Relaxed structures: Fm-3m NaBr(100) on R3m KNO3(11-20)

6 cells of NaBr(100) on 4 of KNO3(11-20), with [03-1] along [1-100]; the film is strained by +2.9% and −3.4% in the plane and +0.4% along its normal. The learned potential PET-MAD placed the film on the substrate, for up to three pairs of terminations. DFT then relaxed up to 6 Å on each side of the interface, with the rest of the substrate held and the rest of the film rigid, and the same atoms of each slab alone.

The interface (42 Br, 28 K, 28 N, 42 Na and 84 O atoms), relaxed in r2SCAN+rVV10:
224
Lattice="-7.0873 6.1993 0 -9.5925 -6.1993 0 0 0 51.84" pbc="T T F"
O -14.652 -1.621 6.763
O -10.482 -1.621 6.763
O -6.312 -1.621 6.763
O -9.229 4.579 6.763
O -9.807 -3.498 7.616
O -5.637 -3.498 7.616
K -12.563 0.008 7.624
K -8.393 0.008 7.624
K -4.223 0.008 7.624
K -0.053 0.008 7.624
O -8.554 2.702 7.616
O -4.384 2.702 7.616
N -10.502 -2.465 7.686
N -6.332 -2.465 7.686
N -9.249 3.734 7.686
N -5.079 3.734 7.686
O -11.201 -2.249 8.71
O -7.031 -2.249 8.71
O -9.948 3.95 8.71
O -5.778 3.95 8.71
O -14.733 0.816 9.274
O -10.563 0.816 9.274
O -6.393 0.816 9.274
O -2.224 0.816 9.274
O -13.301 -0.415 10.338
O -9.131 -0.415 10.338
O -4.961 -0.415 10.338
O -0.791 -0.415 10.338
K -9.02 -3.166 10.356
N -14.262 0.388 10.351
N -10.092 0.388 10.351
N -5.922 0.388 10.351
N -1.752 0.388 10.351
K -11.937 3.033 10.356
K -7.767 3.033 10.356
K -3.597 3.033 10.356
O -14.718 0.8 11.442
O -10.548 0.8 11.442
O -6.378 0.8 11.442
O -2.208 0.8 11.442
O -11.169 -2.277 12.014
O -6.999 -2.277 12.014
O -9.917 3.922 12.014
O -5.747 3.922 12.014
O -9.745 -3.523 13.106
O -5.575 -3.523 13.106
N -10.705 -2.703 13.106
N -6.535 -2.703 13.106
K -12.569 -0.068 13.106
K -8.4 -0.068 13.106
K -4.23 -0.068 13.106
O -8.493 2.677 13.106
O -4.323 2.677 13.106
N -9.452 3.496 13.106
N -5.282 3.496 13.106
K -7.147 6.131 13.106
O -11.169 -2.277 14.198
O -6.999 -2.277 14.198
O -9.917 3.922 14.198
O -5.747 3.922 14.198
O -14.713 0.823 14.732
O -10.543 0.823 14.732
O -6.373 0.823 14.732
O -2.203 0.823 14.732
K -9.026 -3.168 15.824
O -13.289 -0.423 15.824
O -9.119 -0.423 15.824
O -4.949 -0.423 15.824
O -0.779 -0.423 15.824
N -14.248 0.396 15.824
N -10.078 0.396 15.824
N -5.908 0.396 15.824
N -1.738 0.396 15.824
K -11.943 3.031 15.824
K -7.773 3.031 15.824
K -3.603 3.031 15.824
O -14.713 0.823 16.917
O -10.543 0.823 16.917
O -6.373 0.823 16.917
O -2.203 0.823 16.917
O -11.169 -2.277 17.45
O -6.999 -2.277 17.45
O -9.917 3.922 17.45
O -5.747 3.922 17.45
O -9.745 -3.523 18.543
O -5.575 -3.523 18.543
N -10.705 -2.703 18.543
N -6.535 -2.703 18.543
K -12.569 -0.068 18.543
K -8.4 -0.068 18.543
K -4.23 -0.068 18.543
O -8.493 2.677 18.543
O -4.323 2.677 18.543
N -9.452 3.496 18.543
N -5.282 3.496 18.543
K -7.147 6.131 18.543
O -11.169 -2.277 19.635
O -6.999 -2.277 19.635
O -9.917 3.922 19.635
O -5.747 3.922 19.635
O -14.703 0.808 20.159
O -10.53 0.808 20.189
O -6.37 0.807 20.154
O -2.207 0.822 20.316
K -9.033 -3.198 21.224
O -4.955 -0.437 21.235
N -5.896 0.389 21.238
K -11.955 3.016 21.23
O -9.169 -0.462 21.307
O -13.288 -0.41 21.27
N -14.26 0.381 21.255
N -10.085 0.392 21.284
K -3.622 3.029 21.282
K -7.719 3.079 21.312
O -0.76 -0.364 21.419
N -1.759 0.393 21.408
O -14.761 0.78 22.328
O -6.333 0.837 22.323
O -10.53 0.861 22.359
O -2.283 0.758 22.488
O -7.027 -2.158 22.757
O -9.928 3.952 22.822
O -11.364 -2.323 23.016
O -5.561 3.769 23.093
O -5.843 -3.632 23.825
N -6.483 -2.569 23.814
O -9.689 -3.418 23.872
N -10.484 -2.461 23.902
O -8.514 2.72 23.923
N -9.563 3.403 23.898
K -12.538 -0.004 24.006
K -8.326 0.057 23.994
K -9.541 -6.136 24.104
K -4.378 -0.189 24.05
N -5.278 3.623 24.311
O -10.388 -1.589 24.805
O -5.291 2.488 24.823
O -6.56 -1.866 24.856
O -10.237 3.572 24.931
O -14.584 -1.552 24.986
Br -8.762 -4.173 27.111
Na -6.395 -2.474 27.12
Br -11.975 1.06 27.11
Na -9.694 2.818 27.118
Na -10.249 -1.51 27.198
Br -8.005 0.282 27.189
Na -5.641 1.965 27.197
Br -7.357 4.431 27.191
Br -12.65 -2.987 27.333
Na -14.336 -0.596 27.316
Br -4.134 -0.634 27.275
Na -1.673 0.741 27.574
Br -6.441 -2.419 30.125
Na -11.96 1.175 30.126
Br -9.614 2.782 30.145
Na -8.806 -3.98 30.155
Na -12.776 -2.914 30.237
Br -10.355 -1.39 30.18
Na -4.085 -0.821 30.202
Br -14.368 -0.368 30.209
Na -7.999 0.208 30.152
Br -5.625 1.785 30.191
Na -7.208 4.305 30.2
Br -1.636 0.691 30.333
Br -8.84 -3.948 33.154
Br -12.801 -2.915 33.154
Na -6.442 -2.398 33.154
Na -10.403 -1.365 33.154
Br -4.043 -0.848 33.154
Na -14.364 -0.332 33.154
Br -8.005 0.185 33.154
Na -1.645 0.701 33.154
Br -11.966 1.218 33.154
Na -5.607 1.735 33.154
Na -9.568 2.768 33.154
Br -7.17 4.318 33.154
Na -8.84 -3.948 36.11
Na -12.801 -2.915 36.11
Br -6.442 -2.398 36.11
Br -10.403 -1.365 36.11
Na -4.043 -0.848 36.11
Br -14.364 -0.332 36.11
Na -8.005 0.185 36.11
Br -1.645 0.701 36.11
Na -11.966 1.218 36.11
Br -5.607 1.735 36.11
Br -9.568 2.768 36.11
Na -7.17 4.318 36.11
Br -8.84 -3.948 39.066
Br -12.801 -2.915 39.066
Na -6.442 -2.398 39.066
Na -10.403 -1.365 39.066
Br -4.043 -0.848 39.066
Na -14.364 -0.332 39.066
Br -8.005 0.185 39.066
Na -1.645 0.701 39.066
Br -11.966 1.218 39.066
Na -5.607 1.735 39.066
Na -9.568 2.768 39.066
Br -7.17 4.318 39.066
Na -8.832 -3.943 42.043
Na -12.793 -2.91 42.043
Br -6.438 -2.396 42.005
Br -10.399 -1.363 42.005
Na -4.035 -0.844 42.043
Br -14.361 -0.33 42.005
Na -7.997 0.19 42.043
Br -1.642 0.703 42.005
Na -11.958 1.223 42.043
Br -5.603 1.737 42.005
Br -9.564 2.77 42.005
Na -7.161 4.322 42.043
Na -6.438 -2.397 44.908
Na -10.399 -1.364 44.908
Na -14.361 -0.331 44.908
Na -1.642 0.703 44.908
Na -5.603 1.736 44.908
Na -9.564 2.769 44.908
Br -8.836 -3.948 45.042
Br -12.798 -2.915 45.042
Br -4.04 -0.849 45.042
Br -8.001 0.185 45.042
Br -11.963 1.218 45.042
Br -7.166 4.317 45.042

The strained slab of Fm-3m NaBr(100) alone (42 Br and 42 Na atoms), relaxed in r2SCAN+rVV10:
84
Lattice="-7.0873 6.1993 0 -9.5925 -6.1993 0 0 0 32" pbc="T T F"
Br -8.817 -3.931 7.071
Br -12.785 -2.883 7.07
Br -4.029 -0.819 7.071
Br -7.99 0.212 7.075
Br -11.946 1.246 7.074
Br -7.154 4.346 7.072
Na -6.422 -2.372 7.21
Na -10.382 -1.342 7.206
Na -14.35 -0.292 7.208
Na -1.631 0.731 7.205
Na -5.596 1.766 7.207
Na -9.55 2.798 7.21
Na -8.828 -3.924 10.059
Na -12.788 -2.883 10.056
Br -6.43 -2.367 10.103
Br -10.389 -1.34 10.102
Na -4.031 -0.819 10.056
Br -14.352 -0.305 10.105
Na -7.989 0.211 10.062
Br -1.633 0.729 10.101
Na -11.953 1.24 10.059
Br -5.594 1.767 10.102
Br -9.558 2.797 10.104
Na -7.159 4.346 10.058
Br -8.828 -3.92 13.041
Br -12.789 -2.886 13.041
Na -6.43 -2.37 13.041
Na -10.391 -1.336 13.041
Br -4.032 -0.82 13.041
Na -14.352 -0.303 13.041
Br -7.993 0.213 13.041
Na -1.633 0.73 13.041
Br -11.954 1.247 13.041
Na -5.595 1.763 13.041
Na -9.556 2.796 13.041
Br -7.158 4.346 13.041
Na -8.828 -3.92 15.997
Na -12.789 -2.886 15.997
Br -6.43 -2.37 15.997
Br -10.391 -1.336 15.997
Na -4.032 -0.82 15.997
Br -14.352 -0.303 15.997
Na -7.993 0.213 15.997
Br -1.633 0.73 15.997
Na -11.954 1.247 15.997
Br -5.595 1.763 15.997
Br -9.556 2.796 15.997
Na -7.158 4.346 15.997
Br -8.828 -3.92 18.954
Br -12.789 -2.886 18.954
Na -6.43 -2.37 18.954
Na -10.391 -1.336 18.954
Br -4.032 -0.82 18.954
Na -14.352 -0.303 18.954
Br -7.993 0.213 18.954
Na -1.633 0.73 18.954
Br -11.954 1.247 18.954
Na -5.595 1.763 18.954
Na -9.556 2.796 18.954
Br -7.158 4.346 18.954
Na -8.82 -3.915 21.93
Na -12.781 -2.881 21.93
Br -6.426 -2.368 21.892
Br -10.388 -1.334 21.892
Na -4.023 -0.815 21.93
Br -14.349 -0.301 21.892
Na -7.985 0.218 21.93
Br -1.63 0.732 21.892
Na -11.946 1.251 21.93
Br -5.591 1.765 21.892
Br -9.553 2.798 21.892
Na -7.149 4.351 21.93
Na -6.426 -2.369 24.795
Na -10.388 -1.335 24.795
Na -14.349 -0.302 24.795
Na -1.63 0.731 24.795
Na -5.591 1.764 24.795
Na -9.553 2.798 24.795
Br -8.825 -3.92 24.93
Br -12.786 -2.887 24.93
Br -4.028 -0.82 24.93
Br -7.989 0.213 24.93
Br -11.951 1.246 24.93
Br -7.154 4.346 24.93
